Relaxed structures from a DFT study of anatase TiO2 with 2 Sc for Ti and 1 W for Ti in 8 formula units; lowest arrangement found, stress-free

They can include metastable forms, forms that only their symmetry keeps from distorting, and reference structures, such as a clean host or a free molecule. Many lattices were held, and may come from another functional. Learned potentials proposed many of the starting structures, and made any amorphous part.

A crystal, started in the anatase structure (Sc2Ti5WO16), loosely relaxed in PBEsol with the lattice free:
{"group": "P2", "cell": {"a": 5.413, "b": 5.405, "c": 9.792, "beta": 90.29}, "sites": [["O", "2e", 0.0013, 0.4976, 0.711], ["O", "2e", 0.0024, 0.9983, 0.7971], ["O", "2e", 0.238, 0.7547, 0.9549], ["O", "2e", 0.2381, 0.2338, 0.0457], ["O", "2e", 0.2405, 0.2565, 0.4512], ["O", "2e", 0.2408, 0.7399, 0.5496], ["O", "2e", 0.4968, 0.4985, 0.2135], ["O", "2e", 0.4992, 0.9974, 0.2841], ["Sc", "1c", 0.5, 0.4925, 0], ["Sc", "1d", 0.5, 0.9982, 0.5], ["Ti", "1b", 0, 0.4979, 0.5], ["Ti", "2e", 0.2471, 0.2625, 0.2582], ["Ti", "2e", 0.2657, 0.75, 0.742], ["W", "1a", 0, 0.9936, 0]]}

A crystal, started in the anatase structure (Sc2Ti5WO16), loosely relaxed in PBEsol with the lattice free:
{"group": "P2", "cell": {"a": 5.421, "b": 5.432, "c": 9.735, "beta": 90.29}, "sites": [["O", "2e", 0.0027, 0.7551, 0.7014], ["O", "2e", 0.006, 0.2342, 0.1966], ["O", "2e", 0.2456, 0.4968, 0.9694], ["O", "2e", 0.2472, 0.005, 0.0282], ["O", "2e", 0.249, 0.4861, 0.5329], ["O", "2e", 0.2531, 0.984, 0.4597], ["O", "2e", 0.4829, 0.7532, 0.1978], ["O", "2e", 0.4861, 0.2339, 0.2985], ["Sc", "2e", 0.2612, 0.4955, 0.744], ["Ti", "1b", 0, 0.7323, 0.5], ["Ti", "1c", 0.5, 0.781, 0], ["Ti", "1d", 0.5, 0.2425, 0.5], ["Ti", "2e", 0.2505, 0.9844, 0.2621], ["W", "1a", 0, 0.2659, 0]]}

A crystal, started in the anatase structure (16 O, 2 Sc, 5 Ti and 1 W atoms), loosely relaxed in PBEsol with the lattice free:
24
Lattice="3.8188 3.8213 -0.007 3.8247 -3.8272 0.0069 -0.0001 0.0171 -9.7974" pbc="T T T"
Sc 3.791 -0.012 -9.789
W 7.613 -0.012 -9.787
O 3.801 -2.004 -9.334
O 3.781 1.991 -9.349
O 7.614 -0.007 -7.8
O 3.79 -0.003 -7.695
Ti 3.795 -1.866 -7.255
Ti 3.796 1.862 -7.26
O 5.7 1.907 -7.007
O 5.703 -1.914 -6.949
O 3.859 -1.916 -5.366
O 3.724 1.918 -5.375
Ti 5.703 -1.911 -4.89
Sc 5.701 1.913 -4.892
O 5.708 -0.068 -4.404
O 1.879 0.072 -4.411
O 5.7 -1.912 -2.818
O 5.702 1.909 -2.779
Ti 1.93 0.068 -2.522
Ti 5.657 0.064 -2.519
O 3.789 0.012 -2.081
O 7.614 0.002 -1.977
O 1.795 -0.017 -0.435
O 5.788 -0.027 -0.436

A crystal, started in the anatase structure (16 O, 2 Sc, 5 Ti and 1 W atoms), relaxed in PBEsol with the lattice free:
24
Lattice="3.8265 3.8198 -0.0034 3.8257 -3.819 -0.0087 0.0149 -0.0066 -9.7956" pbc="T T T"
O 3.885 -1.88 -9.525
O 3.871 1.938 -9.423
O 3.847 0.111 -7.883
O 3.851 3.766 -7.883
Sc 3.83 -1.881 -7.405
W 3.85 1.938 -7.414
O 2.025 1.94 -7.001
O 5.674 1.936 -6.999
O 3.906 1.94 -5.448
O 3.744 -1.881 -5.343
Sc 5.732 -1.881 -4.858
Ti 1.984 -1.881 -4.814
O 1.88 -0.032 -4.385
O 5.705 0.09 -4.387
O 1.99 -1.879 -2.817
O 1.954 1.94 -2.755
Ti 1.938 0.005 -2.466
Ti 5.765 -0.013 -2.472
O 3.858 0.051 -2.052
O 0.033 0.011 -2.046
O 1.944 0.016 -0.451
O 5.77 0.049 -0.456
Ti 3.878 -3.731 -0.147
Ti 3.878 -0.001 -0.145

A crystal, started in the anatase structure (Sc2Ti5WO16), relaxed in r2SCAN+rVV10 with the lattice free:
{"group": "Cm", "cell": {"a": 7.659, "b": 7.646, "c": 9.776, "beta": 90.2}, "sites": [["O", "2a", 0.0079, 0.5, 0.7196], ["O", "2a", 0.0128, 0, 0.7131], ["O", "2a", 0.018, 0.5, 0.2846], ["O", "2a", 0.2425, 0, 0.4559], ["O", "2a", 0.2574, 0.5, 0.0381], ["O", "2a", 0.2597, 0, 0.0279], ["O", "2a", 0.264, 0.5, 0.4445], ["O", "2a", 0.4942, 0.5, 0.2851], ["O", "4b", 0.0078, 0.2477, 0.9548], ["O", "4b", 0.2559, 0.2611, 0.1963], ["O", "4b", 0.2575, 0.2527, 0.7909], ["O", "4b", 0.4996, 0.2579, 0.5524], ["Sc", "2a", 0.0026, 0.5, 0.5048], ["Sc", "2a", 0.2536, 0, 0.2448], ["Ti", "2a", 0.0127, 0, 0.5093], ["Ti", "4b", 0.0064, 0.2514, 0.7486], ["Ti", "4b", 0.2596, 0.2443, 0.9861], ["W", "2a", 0.2562, 0.5, 0.2437]]}

A crystal, started in the anatase structure (Sc2Ti5WO16), relaxed in LDA with the lattice free:
{"group": "Cm", "cell": {"a": 7.595, "b": 7.579, "c": 9.704, "beta": 90.2}, "sites": [["O", "2a", 0.0089, 0.5, 0.7193], ["O", "2a", 0.0142, 0, 0.7132], ["O", "2a", 0.0166, 0.5, 0.2855], ["O", "2a", 0.243, 0, 0.4557], ["O", "2a", 0.2583, 0.5, 0.0379], ["O", "2a", 0.2598, 0, 0.0281], ["O", "2a", 0.263, 0.5, 0.4453], ["O", "2a", 0.4948, 0.5, 0.2875], ["O", "4b", 0.0082, 0.248, 0.9546], ["O", "4b", 0.2557, 0.2602, 0.1956], ["O", "4b", 0.2579, 0.2528, 0.7904], ["O", "4b", 0.4982, 0.2579, 0.5522], ["Sc", "2a", 0.0021, 0.5, 0.5053], ["Sc", "2a", 0.2534, 0, 0.245], ["Ti", "2a", 0.0124, 0, 0.5088], ["Ti", "4b", 0.0068, 0.2511, 0.7485], ["Ti", "4b", 0.2598, 0.2443, 0.9858], ["W", "2a", 0.2556, 0.5, 0.244]]}
